Relaxed point defects in CuInGeSe4 (I-4)

Each is one defect in a periodic cell, named by the atoms that it adds and removes. Nearby atoms may have rearranged, and its site needn't be the most stable one. Unless it was free, the lattice is the bulk crystal's, which may come from another functional.

One Cu vacancy (Cu7Ge8In8Se32, charge -1), relaxed in r2SCAN:
55
Lattice="-11.6138 0 0 0 -11.6138 0 -5.8069 -5.8069 10.7013" pbc="T T T"
In -8.728 -8.742 0.02
In -2.894 -2.874 0.026
Se -10.379 -10.198 1.35
Se -7.175 -7.178 1.444
Se -1.248 -1.412 1.354
Se -4.445 -10.222 1.453
Se -1.389 -7.139 1.458
Se -10.222 -4.462 1.457
Se -4.439 -4.442 1.452
Se -7.159 -1.388 1.45
Ge -11.587 -8.67 2.641
Ge -11.639 -2.932 2.638
Ge -5.817 -8.709 2.67
Ge -5.797 -2.906 2.672
Se -10.096 -13.185 3.878
Se -4.262 -13.163 3.908
Se -7.352 -10.077 3.89
Se -13.132 -10.027 3.878
Se -10.071 -7.336 3.918
Se -4.3 -7.35 3.92
Se -13.148 -4.282 3.903
Se -7.322 -4.261 3.912
In -11.615 -11.608 5.293
In -5.808 -11.615 5.345
Cu -8.701 -8.718 5.35
Cu -2.903 -8.709 5.344
Cu -8.722 -2.911 5.337
In -11.608 -5.802 5.355
In -5.809 -5.8 5.395
Cu -14.5 -2.919 5.353
Se -7.348 -13.159 6.8
Se -13.149 -13.12 6.785
Se -10.069 -10.102 6.781
Se -4.27 -10.068 6.799
Se -13.14 -7.341 6.795
Se -7.371 -7.325 6.822
Se -10.08 -4.266 6.801
Se -4.232 -4.283 6.818
Ge -14.513 -11.598 8.021
Ge -8.711 -11.624 8.022
Ge -14.494 -5.831 8.054
Ge -8.731 -5.785 8.059
Se -16.029 -12.966 9.239
Se -10.239 -12.981 9.25
Se -10.27 -7.197 9.234
Se -12.96 -16.042 9.252
Se -7.198 -10.26 9.252
Se -12.984 -10.246 9.257
Se -16.018 -7.052 9.334
Se -7.207 -16.196 9.368
In -8.671 -14.53 10.672
Cu -11.612 -11.621 10.696
Cu -5.801 -11.621 10.691
In -14.552 -8.69 10.671
Cu -11.601 -5.819 10.7

One Cu vacancy (Cu7Ge8In8Se32, charge -1), loosely relaxed in HSE06:
55
Lattice="-11.6138 0 0 0 -11.6138 0 -5.8069 -5.8069 10.7013" pbc="T T T"
In -8.733 -8.743 0.021
In -2.89 -2.87 0.024
Cu -5.797 -0.009 -0.001
Se -10.394 -10.203 1.327
Se -1.228 -1.407 1.325
Se -4.431 -10.198 1.459
Se -7.184 -7.206 1.453
Se -1.391 -7.178 1.462
Se -10.214 -4.43 1.464
Se -4.429 -4.415 1.462
Se -7.171 -1.415 1.456
Ge -11.58 -8.679 2.636
Ge -11.644 -2.926 2.628
Ge -5.812 -8.709 2.667
Ge -5.8 -2.909 2.671
Se -10.128 -13.184 3.873
Se -4.295 -13.155 3.897
Se -7.322 -10.079 3.882
Se -13.103 -10.035 3.868
Se -10.095 -7.323 3.902
Se -4.323 -7.345 3.912
Se -13.126 -4.287 3.889
Se -7.302 -4.268 3.903
In -11.614 -11.607 5.298
In -5.807 -11.613 5.346
Cu -14.512 -8.712 5.347
Cu -8.702 -8.713 5.348
Cu -8.72 -2.909 5.344
In -11.613 -5.804 5.354
In -5.81 -5.8 5.391
Cu -14.506 -2.92 5.351
Se -13.139 -13.099 6.793
Se -7.334 -13.129 6.811
Se -10.078 -10.124 6.789
Se -4.276 -10.099 6.808
Se -13.128 -7.322 6.813
Se -7.365 -7.294 6.831
Se -10.094 -4.292 6.812
Se -4.24 -4.317 6.827
Ge -14.512 -11.605 8.02
Ge -8.711 -11.62 8.019
Ge -14.497 -5.837 8.062
Ge -8.723 -5.775 8.065
Se -12.992 -16.036 9.245
Se -16.008 -12.975 9.233
Se -10.214 -12.983 9.241
Se -7.223 -10.253 9.246
Se -13.014 -10.242 9.249
Se -10.237 -7.193 9.23
Se -7.2 -16.217 9.392
Se -16.027 -7.024 9.362
In -8.668 -14.534 10.668
Cu -17.415 -11.62 10.694
Cu -11.613 -11.621 10.698
In -14.557 -8.684 10.667

One Cu vacancy (Cu7Ge8In8Se32, atomic moments summing to 0.8 μB), relaxed in HSE06:
55
Lattice="-11.6138 0 0 0 -11.6138 0 -5.8069 -5.8069 10.7013" pbc="T T T"
In -8.727 -8.75 0.017
In -2.894 -2.873 0.024
Se -10.416 -10.186 1.309
Se -1.206 -1.429 1.308
Se -7.185 -7.205 1.45
Se -7.163 -1.414 1.449
Se -4.442 -10.199 1.463
Se -1.396 -7.16 1.456
Se -10.209 -4.446 1.469
Se -4.431 -4.418 1.464
Ge -11.591 -8.667 2.64
Ge -11.63 -2.932 2.642
Ge -5.819 -8.706 2.676
Ge -5.797 -2.906 2.678
Se -10.107 -13.179 3.872
Se -4.284 -13.15 3.893
Se -7.336 -10.086 3.886
Se -13.116 -10.038 3.866
Se -10.088 -7.324 3.899
Se -4.32 -7.343 3.914
Se -13.132 -4.288 3.894
Se -7.3 -4.273 3.911
In -11.617 -11.609 5.283
In -5.809 -11.616 5.345
Cu -14.51 -8.706 5.345
Cu -8.703 -8.709 5.348
Cu -14.501 -2.908 5.348
Cu -8.715 -2.911 5.345
In -11.616 -5.808 5.356
In -5.811 -5.806 5.401
Se -13.146 -13.092 6.789
Se -7.34 -13.135 6.812
Se -10.073 -10.132 6.776
Se -4.275 -10.092 6.801
Se -13.139 -7.323 6.816
Se -7.371 -7.306 6.834
Se -10.085 -4.295 6.806
Se -4.231 -4.308 6.814
Ge -14.516 -11.596 8.025
Ge -8.712 -11.623 8.028
Ge -14.49 -5.821 8.068
Ge -8.736 -5.787 8.074
Se -12.966 -16.021 9.233
Se -16.011 -12.98 9.232
Se -10.221 -12.995 9.243
Se -13.007 -10.236 9.249
Se -7.216 -10.25 9.239
Se -10.261 -7.214 9.23
Se -7.211 -16.232 9.408
Se -16.016 -7.007 9.385
In -8.667 -14.534 10.67
Cu -17.41 -11.613 10.691
Cu -11.611 -11.62 10.697
In -14.563 -8.689 10.669
Cu -11.603 -5.811 10.699
